Relaxed structures: Fm-3m TiN(100) on Pmn21 Cu2HgSiS4(010)

10 cells of TiN(100) on 2 of Cu2HgSiS4(010), with [011] along [001]; the film is strained by +4.4% and +1.3% in the plane and −0.9% along its normal. The learned potential PET-MAD placed the film on the substrate, for up to three pairs of terminations. DFT then relaxed up to 6 Å on each side of the interface, with the rest of the substrate held and the rest of the film rigid, and the same atoms of each slab alone.

The interface (32 Cu, 16 Hg, 60 N, 64 S, 16 Si and 60 Ti atoms), relaxed in r2SCAN+rVV10:
248
Lattice="6.249 0 0 0 15.1601 0 0 0 50.4" pbc="T T F"
S 5.369 1.705 6.883
S 5.364 5.898 6.875
S 5.369 9.285 6.883
S 5.364 13.478 6.875
S 2.037 0.006 7.514
S 2.037 7.586 7.514
Cu 3.298 1.817 7.648
Cu 3.294 5.772 7.641
Cu 3.298 9.397 7.648
Cu 3.294 13.352 7.641
Si 6.166 0.009 7.885
Si 6.166 7.589 7.885
Hg 6.185 3.809 8.061
Hg 6.185 11.389 8.061
S 2.499 3.794 8.277
S 2.499 11.374 8.277
Hg 3.177 0.004 9.972
S 5.726 0.001 10.009
Hg 3.177 7.584 9.972
S 5.726 7.581 10.009
Si 3.098 3.795 10.335
Si 3.098 11.375 10.335
S 5.227 3.791 10.493
S 5.227 11.371 10.493
Cu 0.001 1.874 11.192
Cu 0.004 5.706 11.189
Cu 0.001 9.454 11.192
Cu 0.004 13.286 11.189
S 2.275 2.069 11.302
S 2.279 5.523 11.301
S 2.275 9.649 11.302
S 2.279 13.103 11.301
S 5.402 1.689 13.327
S 5.402 5.891 13.327
S 5.402 9.269 13.327
S 5.402 13.471 13.327
Cu 3.132 1.909 13.424
Cu 3.132 5.671 13.424
Cu 3.132 9.489 13.424
Cu 3.132 13.251 13.424
S 2.106 0 14.155
S 2.106 7.58 14.155
Si 6.225 0 14.352
Si 6.225 7.58 14.352
Hg 0.042 3.79 14.536
Hg 0.042 11.37 14.536
S 2.578 3.79 14.605
S 2.578 11.37 14.605
S 5.702 0 16.434
S 5.702 7.58 16.434
Hg 3.166 0 16.503
Hg 3.166 7.58 16.503
Si 3.1 3.79 16.687
Si 3.1 11.37 16.687
S 5.23 3.79 16.884
S 5.23 11.37 16.884
Cu 0.008 1.881 17.615
Cu 0.008 5.699 17.615
Cu 0.008 9.461 17.615
Cu 0.008 13.279 17.615
S 2.277 2.101 17.712
S 2.277 5.479 17.712
S 2.277 9.681 17.712
S 2.277 13.059 17.712
S 5.402 1.689 19.747
S 5.402 5.891 19.747
S 5.402 9.269 19.747
S 5.402 13.471 19.747
Cu 3.132 1.909 19.843
Cu 3.132 5.671 19.843
Cu 3.132 9.489 19.843
Cu 3.132 13.251 19.843
S 2.106 0 20.574
S 2.106 7.58 20.574
Si 6.225 0 20.772
Si 6.225 7.58 20.772
Hg 0.042 3.79 20.956
S 2.578 3.79 21.025
Hg 0.042 11.37 20.956
S 2.578 11.37 21.025
Hg 3.166 0 22.923
S 5.702 0 22.853
Hg 3.166 7.58 22.923
S 5.702 7.58 22.853
Si 3.1 3.79 23.106
Si 3.1 11.37 23.106
S 5.23 3.79 23.304
S 5.23 11.37 23.304
Cu 0.008 1.881 24.035
Cu 0.008 5.699 24.035
Cu 0.008 9.461 24.035
Cu 0.008 13.279 24.035
S 2.277 2.101 24.131
S 2.277 5.479 24.131
S 2.277 9.681 24.131
S 2.277 13.059 24.131
S 5.357 1.709 26.098
S 5.369 5.865 26.117
S 5.369 9.29 26.116
S 5.357 13.445 26.098
Cu 3.088 1.929 26.279
Cu 3.082 5.706 26.294
Cu 3.082 9.449 26.293
Cu 3.088 13.227 26.28
S 2.007 15.158 26.862
Si 6.119 15.157 27.04
S 2.027 7.578 27.092
Si 6.112 7.577 27.083
S 2.862 3.779 27.581
Hg 6.219 3.757 27.631
S 2.861 11.376 27.581
Hg 6.218 11.396 27.631
Hg 3.036 15.155 29.145
S 5.46 7.577 29.184
S 5.53 15.157 29.15
Hg 2.911 7.575 29.52
Si 2.918 3.717 29.691
Cu 6.052 5.459 29.69
Cu 6.051 9.694 29.692
Si 2.917 11.436 29.691
Cu 6.077 2.111 29.797
Cu 6.077 13.042 29.797
S 1.975 1.936 30.468
S 1.974 13.216 30.469
S 4.87 3.808 30.585
S 1.872 5.362 30.557
S 1.872 9.79 30.557
S 4.869 11.345 30.585
N 0.306 15.155 33.047
Ti 1.91 1.55 33.094
N 0.32 3.034 33.112
N 3.442 3.022 33.144
Ti 4.98 4.521 33.123
Ti 1.871 4.62 33.121
N 0.307 6.087 33.107
N 3.473 6.078 33.116
N 0.307 9.063 33.107
N 3.473 9.071 33.116
Ti 1.871 10.53 33.121
Ti 4.98 10.628 33.123
N 0.32 12.115 33.112
N 3.442 12.127 33.144
Ti 1.91 13.601 33.094
N 3.487 15.155 33.053
Ti 5.028 1.491 33.18
Ti 1.905 7.575 33.208
Ti 5.03 7.574 33.21
Ti 5.027 13.657 33.18
N 1.889 1.516 35.131
N 5.017 1.506 35.134
N 1.884 4.546 35.149
N 5.01 4.535 35.148
N 1.884 10.603 35.149
N 5.01 10.614 35.148
N 1.889 13.634 35.131
N 5.017 13.643 35.134
Ti 0.36 3.049 35.163
Ti 3.411 3.049 35.17
Ti 0.334 6.022 35.186
Ti 3.442 6.024 35.188
N 1.889 7.575 35.159
N 5.014 7.574 35.158
Ti 0.334 9.127 35.186
Ti 3.442 9.125 35.188
Ti 0.36 12.1 35.163
Ti 3.411 12.1 35.17
Ti 0.372 15.155 35.155
Ti 3.413 15.155 35.157
Ti 1.889 1.498 37.235
Ti 5.016 1.5 37.233
Ti 1.882 4.549 37.241
Ti 5.01 4.542 37.244
Ti 1.889 7.575 37.243
Ti 1.882 10.6 37.241
Ti 5.01 10.606 37.244
Ti 5.016 13.65 37.233
Ti 1.889 13.652 37.235
N 0.322 3.023 37.269
N 3.453 3.023 37.272
N 0.322 6.059 37.275
N 3.453 6.059 37.276
Ti 5.017 7.575 37.251
N 0.322 9.09 37.275
N 3.453 9.09 37.276
N 0.322 12.126 37.269
N 3.453 12.127 37.272
N 0.326 15.155 37.259
N 3.454 15.155 37.261
N 1.89 1.511 39.328
N 5.015 1.511 39.328
N 1.89 4.543 39.328
N 5.015 4.543 39.328
N 1.89 7.575 39.328
N 5.015 7.575 39.328
N 1.89 10.607 39.328
N 5.015 10.607 39.328
N 1.89 13.639 39.328
N 5.015 13.639 39.328
Ti 0.324 3.027 39.35
Ti 3.449 3.027 39.35
Ti 0.324 6.059 39.35
Ti 3.449 6.059 39.35
Ti 0.324 9.091 39.35
Ti 3.449 9.091 39.35
Ti 0.324 12.123 39.35
Ti 3.449 12.123 39.35
Ti 0.324 15.155 39.35
Ti 3.449 15.155 39.35
Ti 1.889 1.51 41.415
Ti 5.013 1.51 41.415
N 0.328 3.026 41.435
N 3.453 3.026 41.435
Ti 1.889 4.542 41.415
Ti 5.013 4.542 41.415
N 0.328 6.058 41.435
N 3.453 6.058 41.435
Ti 1.889 7.574 41.415
Ti 5.013 7.574 41.415
N 0.328 9.09 41.435
N 3.453 9.09 41.435
Ti 1.889 10.606 41.415
Ti 5.013 10.606 41.415
N 0.328 12.122 41.435
N 3.453 12.122 41.435
Ti 1.889 13.638 41.415
Ti 5.013 13.638 41.415
N 0.328 15.154 41.435
N 3.453 15.154 41.435
Ti 0.328 3.025 43.389
Ti 3.453 3.025 43.389
Ti 0.328 6.057 43.389
Ti 3.453 6.057 43.389
Ti 0.328 9.089 43.389
Ti 3.453 9.089 43.389
Ti 0.328 12.121 43.389
Ti 3.453 12.121 43.389
Ti 0.328 15.153 43.389
Ti 3.453 15.153 43.389
N 1.893 1.511 43.543
N 5.018 1.511 43.543
N 1.893 4.543 43.543
N 5.018 4.543 43.543
N 1.893 7.575 43.543
N 5.018 7.575 43.543
N 1.893 10.607 43.543
N 5.018 10.607 43.543
N 1.893 13.639 43.543
N 5.018 13.639 43.543

The strained slab of Fm-3m TiN(100) alone (60 N and 60 Ti atoms), relaxed in r2SCAN+rVV10:
120
Lattice="6.249 0 0 0 15.1601 0 0 0 24" pbc="T T F"
N 0.321 3.027 6.754
N 3.446 3.027 6.754
N 0.321 6.059 6.754
N 3.446 6.059 6.754
N 0.321 9.091 6.754
N 3.446 9.091 6.754
N 0.321 12.123 6.754
N 3.446 12.123 6.754
N 0.321 15.155 6.754
N 3.446 15.155 6.754
Ti 1.883 1.511 6.905
Ti 5.008 1.511 6.905
Ti 1.883 4.543 6.905
Ti 5.008 4.543 6.905
Ti 1.883 7.575 6.905
Ti 5.008 7.575 6.905
Ti 1.883 10.607 6.905
Ti 5.008 10.607 6.905
Ti 1.883 13.639 6.905
Ti 5.008 13.639 6.905
N 1.883 1.512 8.857
N 5.008 1.512 8.857
Ti 0.321 3.028 8.892
Ti 3.445 3.028 8.892
N 1.883 4.543 8.857
N 5.008 4.543 8.857
Ti 0.321 6.06 8.892
Ti 3.445 6.06 8.892
N 1.883 7.575 8.857
N 5.008 7.575 8.857
Ti 0.321 9.092 8.892
Ti 3.445 9.092 8.892
N 1.883 10.607 8.857
N 5.008 10.607 8.857
Ti 0.321 12.124 8.892
Ti 3.445 12.124 8.892
N 1.883 13.639 8.857
N 5.008 13.639 8.857
Ti 0.321 15.156 8.892
Ti 3.445 15.156 8.892
Ti 1.883 1.512 10.942
Ti 5.008 1.512 10.942
Ti 1.883 4.544 10.942
Ti 5.008 4.544 10.942
Ti 1.883 7.576 10.942
Ti 5.008 7.576 10.942
Ti 1.883 10.608 10.942
Ti 5.008 10.608 10.942
Ti 1.883 13.64 10.942
Ti 5.008 13.64 10.942
N 0.321 3.028 10.98
N 3.446 3.028 10.98
N 0.321 6.06 10.98
N 3.446 6.06 10.98
N 0.321 9.092 10.98
N 3.446 9.092 10.98
N 0.321 12.124 10.98
N 3.446 12.124 10.98
N 0.321 15.156 10.98
N 3.446 15.156 10.98
N 1.885 1.512 13.032
N 5.01 1.512 13.032
N 1.885 4.544 13.032
N 5.01 4.544 13.032
N 1.885 7.576 13.032
N 5.01 7.576 13.032
N 1.885 10.608 13.032
N 5.01 10.608 13.032
N 1.885 13.64 13.032
N 5.01 13.64 13.032
Ti 0.319 3.028 13.055
Ti 3.444 3.028 13.055
Ti 0.319 6.06 13.055
Ti 3.444 6.06 13.055
Ti 0.319 9.092 13.055
Ti 3.444 9.092 13.055
Ti 0.319 12.124 13.055
Ti 3.444 12.124 13.055
Ti 0.319 15.156 13.055
Ti 3.444 15.156 13.055
Ti 1.884 1.511 15.12
Ti 5.008 1.511 15.12
N 0.323 3.027 15.14
N 3.448 3.027 15.14
Ti 1.884 4.543 15.12
Ti 5.008 4.543 15.12
N 0.323 6.059 15.14
N 3.448 6.059 15.14
Ti 1.884 7.575 15.12
Ti 5.008 7.575 15.12
N 0.323 9.091 15.14
N 3.448 9.091 15.14
Ti 1.884 10.607 15.12
Ti 5.008 10.607 15.12
N 0.323 12.123 15.14
N 3.448 12.123 15.14
Ti 1.884 13.639 15.12
Ti 5.008 13.639 15.12
N 0.323 15.155 15.14
N 3.448 15.155 15.14
Ti 0.323 3.026 17.093
Ti 3.448 3.026 17.093
Ti 0.323 6.058 17.093
Ti 3.448 6.058 17.093
Ti 0.323 9.09 17.093
Ti 3.448 9.09 17.093
Ti 0.323 12.122 17.093
Ti 3.448 12.122 17.093
Ti 0.323 15.154 17.093
Ti 3.448 15.154 17.093
N 1.888 1.512 17.248
N 5.013 1.512 17.248
N 1.888 4.544 17.248
N 5.013 4.544 17.248
N 1.888 7.576 17.248
N 5.013 7.576 17.248
N 1.888 10.608 17.248
N 5.013 10.608 17.248
N 1.888 13.64 17.248
N 5.013 13.64 17.248
